Relaxed structures from a DFT study of the Ga vacancy at the threading mixed (a+c) dislocation in GaN (P63mc)

They can include metastable forms and reference structures, such as a clean host or a free molecule. Learned potentials proposed many of the starting structures, and made any amorphous part.

The defect in the dipole's cell (Ga335N336, charge +1), relaxed in r2SCAN:
671
Lattice="19.2073 -19.3712 2.4399 18.9034 19.3712 -3.2153 0 0 10.3674" pbc="T T T"
N 16.951 11.991 -1.855
N 23.34 11.99 -1.779
N 15.464 14.845 -1.797
N 21.724 9.209 -1.746
N 20.17 11.98 -1.745
N 18.719 14.766 -1.656
N 21.916 14.759 -1.635
Ga 28.133 7.413 -1.461
Ga 13.676 10.154 -1.542
N 17.434 17.571 -1.454
Ga 15.301 7.283 -1.37
N 20.615 17.534 -1.444
Ga 16.895 10.112 -1.262
Ga 26.471 10.155 -1.349
Ga 15.333 12.943 -1.307
Ga 23.311 10.158 -1.154
Ga 24.941 12.914 -1.178
Ga 18.562 7.346 -1.118
Ga 24.955 7.426 -1.141
Ga 20.122 10.13 -1.129
Ga 18.571 12.896 -1.12
Ga 21.774 12.906 -1.081
Ga 26.758 4.746 -1.019
Ga 21.783 7.385 -1.048
Ga 17.145 15.698 -1
Ga 20.373 4.611 -0.878
Ga 23.58 4.647 -0.882
Ga 20.352 15.671 -0.942
Ga 35.312 1.001 -0.677
Ga 28.669 2.114 -0.675
N 32.242 4.817 -0.749
Ga 19.069 18.453 -0.734
Ga 32.198 1.291 -0.585
Ga 19.161 1.821 -0.598
Ga 22.331 1.863 -0.585
Ga 25.506 1.915 -0.61
Ga 30.312 -0.482 -0.415
Ga 21.07 -0.93 -0.272
Ga 24.233 -0.89 -0.278
Ga 27.375 -0.802 -0.278
Ga 33.896 3.841 -0.31
N 7.057 4.637 -0.295
Ga 12.853 0.541 -0.126
N 10.341 4.571 -0.118
N 8.848 7.388 -0.068
Ga 9.876 0.845 0.024
Ga 3.549 0.924 0.028
Ga 6.719 0.916 0.026
N 31.303 -4.401 0.147
Ga 26.214 -3.636 0.059
N 10.515 10.198 0.106
Ga 5.414 3.696 0.241
N 12.114 7.317 0.223
Ga 16.794 -3.796 0.304
Ga 29.49 -3.563 0.281
Ga 8.637 3.664 0.321
Ga 28.015 -6.392 0.378
N 13.71 4.406 0.403
Ga 7.19 6.463 0.44
N 13.72 10.171 0.431
N 28.045 7.404 0.487
Ga 11.918 3.574 0.553
Ga 10.418 6.406 0.637
N 15.335 7.275 0.603
N 26.424 10.165 0.594
Ga 31.269 -6.305 0.742
N 12.199 -4.764 0.707
N 16.919 10.117 0.704
N 15.367 12.965 0.661
Ga 15.397 -6.58 0.8
N 18.581 7.325 0.846
N 24.932 7.409 0.809
N 20.123 10.129 0.828
N 23.291 10.16 0.797
N 18.57 12.912 0.84
N 24.897 12.939 0.771
N 10.64 -7.432 0.872
N 17.151 4.5 0.949
N 26.648 4.698 0.921
Ga 29.7 6.612 0.935
N 21.785 7.369 0.907
Ga 12.076 9.195 0.872
N 21.75 12.923 0.873
N 33.452 -1.647 1.04
Ga 13.671 6.281 1.022
N 17.12 15.722 0.961
N 20.316 15.7 1.015
N 20.393 4.577 1.082
N 23.562 4.619 1.072
Ga 28.04 9.26 1.066
Ga 13.689 12.046 1.082
N 7.555 -7.398 1.247
Ga 13.844 -4.056 1.164
N 29.898 4.61 1.195
Ga 15.277 9.166 1.2
N 19.023 18.489 1.22
Ga 12.274 -6.573 1.312
N 9.221 -4.661 1.26
Ga 33.111 -3.537 1.267
N 35.347 1.032 1.279
N 28.649 1.992 1.271
N 32.247 1.355 1.36
N 16.027 1.63 1.364
N 19.191 1.777 1.362
N 22.362 1.831 1.373
N 25.534 1.877 1.354
Ga 16.961 6.396 1.422
Ga 26.535 6.539 1.408
Ga 18.514 9.196 1.422
Ga 24.89 9.252 1.378
Ga 16.93 11.976 1.36
Ga 15.439 14.794 1.41
Ga 10.707 -9.227 1.497
N 6.155 -4.611 1.496
N 30.252 -0.428 1.526
Ga 21.724 9.225 1.482
Ga 20.156 11.975 1.48
Ga 23.34 11.993 1.454
N 11.201 -1.978 1.556
Ga 15.634 3.5 1.611
Ga 28.098 3.735 1.612
N 34.015 3.902 1.627
Ga 20.205 6.448 1.58
Ga 23.391 6.48 1.571
Ga 18.695 14.742 1.564
Ga 21.897 14.747 1.593
N 4.885 -1.833 1.75
N 8.051 -1.847 1.676
N 14.771 -1.361 1.704
N 17.916 -1.059 1.73
N 21.094 -0.968 1.685
N 24.256 -0.927 1.677
N 27.369 -0.868 1.668
Ga 35.127 -0.848 1.727
N 30.803 3.941 1.73
Ga 9.164 -6.496 1.777
Ga 10.826 -3.814 1.838
N 12.837 0.57 1.804
Ga 18.832 3.649 1.771
Ga 22.019 3.695 1.813
Ga 25.147 3.732 1.764
Ga 17.412 17.53 1.769
Ga 20.588 17.512 1.782
Ga 32.072 -0.543 1.895
N 19.875 -3.755 2.02
N 23.036 -3.716 1.961
N 26.243 -3.68 2.021
N 3.578 0.943 1.983
N 6.745 0.941 1.98
N 9.891 0.884 1.975
N 19.834 -14.727 2.134
N 23.032 -14.73 2.093
Ga 7.76 -3.703 2.129
Ga 17.685 0.826 2.119
Ga 20.824 0.905 2.109
Ga 23.991 0.943 2.102
Ga 27.182 0.991 2.078
Ga 30.443 1.754 2.052
Ga 33.873 2.038 2.057
N 21.596 -11.988 2.229
N 24.805 -11.976 2.234
N 23.251 -9.233 2.243
N 21.613 -6.494 2.178
N 24.809 -6.466 2.177
N 16.771 -3.88 2.241
N 29.517 -3.547 2.228
N 5.442 3.72 2.199
N 16.646 -14.668 2.268
N 20.069 -9.255 2.32
N 26.475 -9.205 2.318
N 18.46 -6.545 2.346
N 28.053 -6.402 2.343
Ga 4.624 -3.691 2.25
Ga 14.658 0.578 2.254
N 8.668 3.699 2.283
N 18.425 -11.978 2.352
Ga 19.562 -1.89 2.449
Ga 22.723 -1.847 2.41
Ga 25.881 -1.807 2.43
Ga 29.056 -1.642 2.39
Ga 12.883 -1.402 2.403
Ga 9.701 -1 2.378
Ga 6.511 -0.928 2.441
N 7.214 6.484 2.401
Ga 19.585 -18.443 2.487
Ga 16.398 -2.033 2.53
Ga 3.335 -0.923 2.473
N 11.951 3.594 2.511
Ga 32.511 4.72 2.509
N 15.253 -11.949 2.627
N 16.904 -9.265 2.56
N 10.455 6.426 2.604
Ga 21.424 -15.681 2.681
N 15.332 -6.551 2.739
N 31.333 -6.301 2.719
Ga 21.489 -4.632 2.69
Ga 24.666 -4.597 2.685
Ga 11.56 1.698 2.71
Ga 2.029 1.849 2.699
Ga 8.376 1.818 2.714
Ga 5.198 1.851 2.692
Ga 18.233 -15.664 2.755
Ga 23.192 -12.913 2.821
Ga 23.225 -7.382 2.836
Ga 18.384 -4.691 2.845
Ga 27.932 -4.5 2.822
N 12.113 9.188 2.845
Ga 20.016 -12.924 2.879
Ga 21.672 -10.163 2.904
Ga 24.857 -10.135 2.898
Ga 20.074 -7.42 2.925
Ga 26.433 -7.337 2.906
Ga 7.078 4.61 2.926
N 29.496 6.625 2.878
Ga 28.072 -10.124 3.036
N 13.768 -9.22 2.958
N 13.723 -3.772 2.982
N 13.736 6.293 3
N 27.953 9.284 3.012
Ga 16.866 -12.893 3.054
N 12.155 -11.843 3.14
Ga 18.521 -10.174 3.057
Ga 10.348 4.527 3.095
Ga 8.836 7.369 3.148
N 13.715 12.053 3.057
Ga 16.952 -7.45 3.196
Ga 29.671 -7.287 3.152
N 33.091 -3.526 3.225
N 15.309 9.163 3.173
N 12.205 -6.515 3.252
Ga 15.315 -4.713 3.308
N 24.855 9.233 3.327
Ga 10.48 10.176 3.317
N 16.953 11.985 3.327
Ga 13.727 -12.878 3.395
Ga 15.377 -10.165 3.369
N 10.626 -9.189 3.436
Ga 31.333 -4.433 3.367
N 16.988 6.375 3.389
N 26.464 6.486 3.362
Ga 12.074 7.288 3.432
N 18.529 9.189 3.384
N 21.716 9.211 3.436
N 20.169 11.979 3.438
N 23.336 11.994 3.405
N 15.478 14.825 3.381
N 15.553 3.518 3.543
N 28.036 3.725 3.514
N 20.193 6.422 3.538
N 23.351 6.443 3.524
N 18.723 14.76 3.527
N 21.916 14.76 3.548
Ga 13.835 -7.43 3.634
Ga 13.759 4.416 3.645
Ga 13.675 10.15 3.642
N 9.096 -6.454 3.719
N 35.078 -0.815 3.679
N 18.785 3.618 3.729
N 25.065 3.671 3.717
N 20.619 17.532 3.739
N 17.443 17.559 3.727
Ga 12.266 -10.076 3.836
N 10.729 -3.731 3.773
N 21.962 3.649 3.769
Ga 29.25 5.064 3.807
Ga 15.298 7.282 3.813
Ga 27.991 7.561 3.774
Ga 26.436 10.198 3.84
N 32.008 -0.553 3.854
Ga 16.894 10.109 3.922
Ga 15.338 12.932 3.878
Ga 12.346 -4.714 3.953
N 27.175 0.979 4.04
N 33.849 2.061 3.995
Ga 24.906 7.437 4.046
Ga 23.297 10.165 4.032
Ga 24.93 12.929 4.007
Ga 10.703 -7.397 4.118
N 7.692 -3.655 4.074
N 17.639 0.789 4.069
N 20.78 0.858 4.063
N 23.95 0.893 4.058
N 30.56 2.136 4.085
Ga 18.554 7.346 4.066
Ga 21.763 7.389 4.137
Ga 20.116 10.131 4.055
Ga 18.571 12.893 4.064
Ga 21.77 12.908 4.104
N 4.573 -3.656 4.202
Ga 33.449 -1.729 4.222
N 14.625 0.552 4.187
Ga 17.096 4.552 4.162
Ga 26.541 4.72 4.229
Ga 17.153 15.689 4.185
Ga 20.353 15.67 4.242
N 28.955 -1.765 4.336
N 12.83 -1.326 4.34
N 9.642 -0.949 4.337
Ga 20.345 4.61 4.308
Ga 23.5 4.647 4.317
N 19.614 -18.42 4.443
N 19.517 -1.94 4.404
N 22.682 -1.894 4.365
N 25.856 -1.843 4.387
N 3.284 -0.885 4.427
N 6.453 -0.883 4.396
Ga 19.073 18.45 4.449
Ga 7.581 -7.387 4.481
Ga 9.249 -4.679 4.503
N 16.398 -2.11 4.481
Ga 35.348 0.976 4.516
Ga 28.653 2.099 4.543
N 32.433 4.731 4.468
N 21.451 -15.659 4.635
N 21.445 -4.667 4.642
N 24.645 -4.623 4.645
Ga 32.241 1.224 4.602
Ga 15.998 1.71 4.586
Ga 19.159 1.818 4.585
N 5.157 1.889 4.646
Ga 22.326 1.857 4.598
Ga 25.498 1.897 4.573
N 18.272 -15.634 4.704
Ga 6.148 -4.621 4.729
N 11.5 1.78 4.668
N 1.986 1.885 4.651
N 8.338 1.864 4.671
N 20.017 -12.902 4.828
N 23.205 -12.895 4.776
N 23.21 -7.393 4.791
N 18.313 -4.743 4.79
N 27.911 -4.57 4.797
Ga 11.148 -2.063 4.789
Ga 34.092 3.797 4.847
N 21.663 -10.156 4.855
N 24.864 -10.13 4.856
N 20.035 -7.434 4.872
N 26.435 -7.357 4.87
Ga 8.019 -1.877 4.902
Ga 14.742 -1.279 4.942
Ga 21.068 -0.934 4.913
Ga 24.231 -0.9 4.909
Ga 30.44 -0.858 4.879
Ga 27.381 -0.813 4.927
N 7.062 4.637 4.888
N 16.856 -12.849 4.997
N 18.493 -10.164 5.002
N 28.098 -10.122 5.002
Ga 4.857 -1.853 4.977
Ga 17.893 -0.998 4.952
N 16.888 -7.472 5.139
N 29.706 -7.305 5.127
Ga 12.852 0.54 5.058
N 10.342 4.571 5.066
N 8.849 7.388 5.116
Ga 18.083 -17.499 5.186
N 15.2 -4.802 5.244
Ga 23.009 -3.688 5.188
Ga 26.211 -3.643 5.241
Ga 9.877 0.844 5.207
Ga 3.556 0.92 5.212
Ga 6.722 0.915 5.21
Ga 23.072 -14.755 5.319
N 15.327 -10.157 5.311
N 31.292 -4.419 5.319
Ga 19.861 -3.718 5.252
N 10.516 10.196 5.289
Ga 19.899 -14.756 5.361
N 13.672 -12.804 5.359
Ga 21.613 -6.471 5.41
Ga 24.79 -6.443 5.404
Ga 5.421 3.695 5.424
Ga 31.056 3.75 5.397
N 12.115 7.316 5.407
Ga 16.769 -14.695 5.481
Ga 21.628 -11.999 5.46
Ga 24.815 -11.987 5.458
Ga 23.257 -9.226 5.472
Ga 26.458 -9.209 5.54
Ga 16.794 -3.797 5.488
Ga 29.479 -3.671 5.516
Ga 8.639 3.663 5.504
Ga 18.48 -11.994 5.589
Ga 20.097 -9.248 5.555
N 13.756 -7.462 5.574
Ga 18.485 -6.517 5.586
Ga 28.007 -6.413 5.561
N 13.709 4.407 5.586
N 29.527 4.876 5.597
Ga 7.192 6.463 5.624
N 13.721 10.169 5.615
Ga 11.919 3.574 5.737
N 28.007 7.49 5.703
N 12.18 -10.104 5.774
Ga 16.959 -9.276 5.8
Ga 10.419 6.406 5.821
N 15.335 7.274 5.787
N 26.411 10.19 5.785
N 15.371 12.96 5.847
Ga 15.341 -11.983 5.86
Ga 31.273 -6.32 5.927
N 12.2 -4.756 5.891
N 16.92 10.115 5.888
Ga 15.394 -6.578 5.984
N 18.58 7.324 6.03
N 24.916 7.414 5.99
N 20.122 10.129 6.012
N 23.287 10.164 5.982
N 18.57 12.912 6.024
N 24.891 12.95 5.956
N 10.634 -7.412 6.057
N 17.151 4.5 6.133
N 21.782 7.369 6.092
Ga 12.077 9.194 6.057
N 21.748 12.926 6.057
N 17.123 15.724 6.146
Ga 13.838 -9.249 6.204
N 33.472 -1.684 6.181
N 26.653 4.685 6.166
Ga 13.671 6.28 6.206
Ga 29.663 6.659 6.159
N 20.316 15.703 6.199
Ga 13.845 -4.049 6.349
N 20.391 4.577 6.269
N 23.562 4.618 6.268
Ga 28.028 9.306 6.287
Ga 13.692 12.043 6.269
Ga 12.27 -11.879 6.409
N 7.543 -7.371 6.426
N 9.219 -4.652 6.444
Ga 15.277 9.165 6.384
N 19.026 18.494 6.404
Ga 12.273 -6.564 6.497
Ga 33.146 -3.553 6.457
N 35.371 1.007 6.468
N 32.302 1.207 6.517
N 16.027 1.63 6.548
N 19.19 1.777 6.545
N 25.532 1.871 6.526
N 28.676 2.057 6.485
Ga 16.932 11.974 6.545
N 22.362 1.83 6.555
Ga 16.961 6.396 6.607
Ga 26.526 6.553 6.591
Ga 18.515 9.195 6.606
Ga 24.885 9.257 6.564
Ga 23.338 11.996 6.639
Ga 15.445 14.791 6.598
Ga 10.686 -9.202 6.679
N 6.152 -4.601 6.678
N 11.201 -1.975 6.74
N 30.319 -0.597 6.702
Ga 21.723 9.225 6.668
Ga 20.156 11.975 6.665
Ga 18.696 14.744 6.749
Ga 15.637 3.498 6.798
N 34.153 3.84 6.772
Ga 28.302 3.904 6.813
Ga 20.205 6.448 6.766
Ga 23.39 6.481 6.762
Ga 21.896 14.749 6.778
N 4.886 -1.83 6.933
N 8.051 -1.842 6.859
N 14.771 -1.362 6.887
N 17.916 -1.059 6.914
N 21.096 -0.969 6.87
N 24.259 -0.927 6.862
N 27.398 -0.851 6.873
Ga 35.136 -0.865 6.909
Ga 9.157 -6.483 6.962
Ga 10.826 -3.81 7.022
N 12.838 0.571 6.988
Ga 18.834 3.648 6.957
Ga 22.023 3.693 7.002
Ga 25.172 3.727 6.962
Ga 17.416 17.539 6.954
Ga 20.588 17.516 6.966
N 18.042 -17.459 7.137
N 23.035 -3.715 7.144
N 19.875 -3.755 7.203
N 26.246 -3.676 7.203
Ga 32.139 -0.614 7.159
N 3.582 0.942 7.167
N 6.747 0.943 7.164
N 9.892 0.886 7.159
Ga 33.867 2.004 7.23
N 19.867 -14.725 7.311
N 23.045 -14.729 7.275
Ga 7.758 -3.697 7.313
Ga 17.686 0.825 7.303
Ga 20.825 0.905 7.292
Ga 23.995 0.945 7.285
Ga 27.199 1.033 7.258
Ga 30.486 1.615 7.277
N 31.155 3.59 7.315
N 16.738 -14.659 7.422
N 21.605 -11.986 7.411
N 24.808 -11.976 7.417
N 23.254 -9.231 7.427
N 21.614 -6.493 7.362
N 24.81 -6.464 7.362
N 16.772 -3.88 7.425
Ga 4.621 -3.686 7.434
N 29.508 -3.591 7.443
Ga 14.659 0.578 7.438
N 5.448 3.721 7.383
N 18.441 -11.974 7.534
N 20.073 -9.253 7.503
N 26.475 -9.208 7.502
N 18.462 -6.545 7.53
N 28.048 -6.414 7.526
N 8.671 3.7 7.467
Ga 19.563 -1.89 7.632
Ga 22.725 -1.847 7.595
Ga 25.891 -1.796 7.608
Ga 29.054 -1.697 7.623
Ga 12.882 -1.399 7.586
Ga 9.7 -0.997 7.562
Ga 6.511 -0.925 7.625
N 7.217 6.486 7.585
Ga 19.6 -18.451 7.672
N 16.909 -9.267 7.743
Ga 16.398 -2.034 7.714
Ga 3.335 -0.921 7.657
N 11.952 3.595 7.695
Ga 32.695 4.656 7.713
N 15.279 -11.957 7.802
N 10.457 6.428 7.788
Ga 18.291 -15.669 7.935
Ga 21.444 -15.683 7.864
N 15.334 -6.552 7.922
N 31.336 -6.306 7.904
Ga 21.489 -4.631 7.874
Ga 24.666 -4.592 7.869
Ga 11.561 1.699 7.894
Ga 2.033 1.848 7.882
Ga 8.376 1.819 7.898
Ga 5.199 1.852 7.875
Ga 23.198 -12.913 8.005
Ga 23.226 -7.38 8.02
Ga 18.385 -4.691 8.028
Ga 27.912 -4.524 8.025
N 12.114 9.191 8.03
Ga 20.029 -12.923 8.062
Ga 21.676 -10.161 8.088
Ga 24.857 -10.136 8.082
N 13.777 -9.223 8.141
Ga 20.076 -7.419 8.108
Ga 26.43 -7.344 8.093
Ga 7.081 4.611 8.11
N 29.645 6.461 8.08
Ga 16.895 -12.894 8.24
Ga 18.528 -10.172 8.24
Ga 28.073 -10.125 8.22
N 13.725 -3.772 8.168
N 13.739 6.294 8.184
N 27.998 9.213 8.224
N 13.713 12.059 8.242
N 12.173 -11.861 8.331
Ga 29.672 -7.289 8.338
Ga 10.349 4.528 8.279
Ga 8.838 7.371 8.332
Ga 16.954 -7.451 8.379
N 12.209 -6.514 8.436
N 33.106 -3.54 8.405
N 15.31 9.165 8.357
Ga 15.316 -4.715 8.491
N 26.507 6.492 8.527
N 24.869 9.224 8.509
Ga 10.481 10.182 8.501
Ga 13.768 -12.867 8.585
Ga 15.386 -10.168 8.551
N 10.629 -9.189 8.618
Ga 31.355 -4.443 8.567
N 16.994 6.375 8.574
Ga 12.076 7.29 8.616
N 18.532 9.19 8.568
N 15.561 3.519 8.73
Ga 30.248 4.659 8.664
N 20.207 6.423 8.723
N 23.382 6.446 8.712
Ga 13.838 -7.432 8.818
N 28.455 3.907 8.848
Ga 13.764 4.417 8.83
N 9.098 -6.452 8.905
N 35.085 -0.812 8.865
N 18.803 3.622 8.915
N 25.202 3.7 8.907
Ga 12.272 -10.081 9.011
N 10.731 -3.729 8.958
N 22.01 3.66 8.957
Ga 12.348 -4.714 9.137
N 32.075 -0.574 9.083
N 20.783 0.865 9.247
N 23.953 0.911 9.243
N 27.151 1.02 9.214
N 30.324 1.371 9.193
N 33.802 2.1 9.177
Ga 10.708 -7.396 9.301
N 7.693 -3.653 9.259
N 17.641 0.791 9.253
Ga 17.106 4.553 9.346
N 4.571 -3.651 9.386
Ga 33.463 -1.733 9.442
N 14.626 0.553 9.371
N 22.684 -1.887 9.549
N 12.83 -1.325 9.523
N 9.642 -0.948 9.522
N 19.624 -18.427 9.627
N 19.518 -1.938 9.587
N 25.853 -1.837 9.561
N 28.993 -1.755 9.571
N 3.283 -0.882 9.611
N 6.453 -0.881 9.581
Ga 7.575 -7.371 9.672
Ga 9.25 -4.677 9.688
N 16.398 -2.109 9.665
N 21.468 -15.66 9.819
N 21.447 -4.664 9.826
N 24.647 -4.618 9.829
Ga 15.999 1.71 9.77
N 1.976 1.888 9.835
N 5.153 1.89 9.83
N 18.318 -15.644 9.887
Ga 6.146 -4.614 9.915
N 11.499 1.78 9.853
N 8.336 1.865 9.855
N 20.032 -12.904 10.012
N 23.212 -12.893 9.96
N 21.668 -10.154 10.039
N 24.867 -10.127 10.04
N 23.213 -7.39 9.974
N 18.314 -4.741 9.973
N 27.916 -4.553 9.989
Ga 11.148 -2.062 9.973
N 20.038 -7.432 10.056
N 26.441 -7.349 10.056
Ga 8.019 -1.875 10.086
Ga 14.742 -1.279 10.126
Ga 17.894 -0.997 10.136
N 16.887 -12.864 10.183
N 18.501 -10.164 10.185
N 28.099 -10.119 10.186
Ga 4.856 -1.849 10.162
N 16.892 -7.471 10.322
N 29.708 -7.298 10.31
Ga 18.091 -17.505 10.369
N 15.202 -4.804 10.428
Ga 19.862 -3.716 10.436
Ga 23.011 -3.683 10.371
Ga 19.92 -14.757 10.55
Ga 23.079 -14.754 10.505
N 13.749 -12.846 10.511
N 15.342 -10.163 10.492
Ga 21.635 -11.997 10.644
Ga 24.819 -11.985 10.643
Ga 21.615 -6.469 10.594
Ga 24.793 -6.439 10.587
Ga 16.823 -14.71 10.688
Ga 20.102 -9.246 10.739
Ga 23.26 -9.223 10.656
Ga 26.462 -9.203 10.724
Ga 18.497 -11.993 10.774
N 13.762 -7.466 10.757
Ga 18.487 -6.516 10.77
N 12.206 -10.12 10.948
Ga 15.372 -11.99 11.045
Ga 16.967 -9.275 10.984
Ga 13.851 -9.254 11.385
Ga 12.326 -11.905 11.559
N 18.02 -17.454 12.321
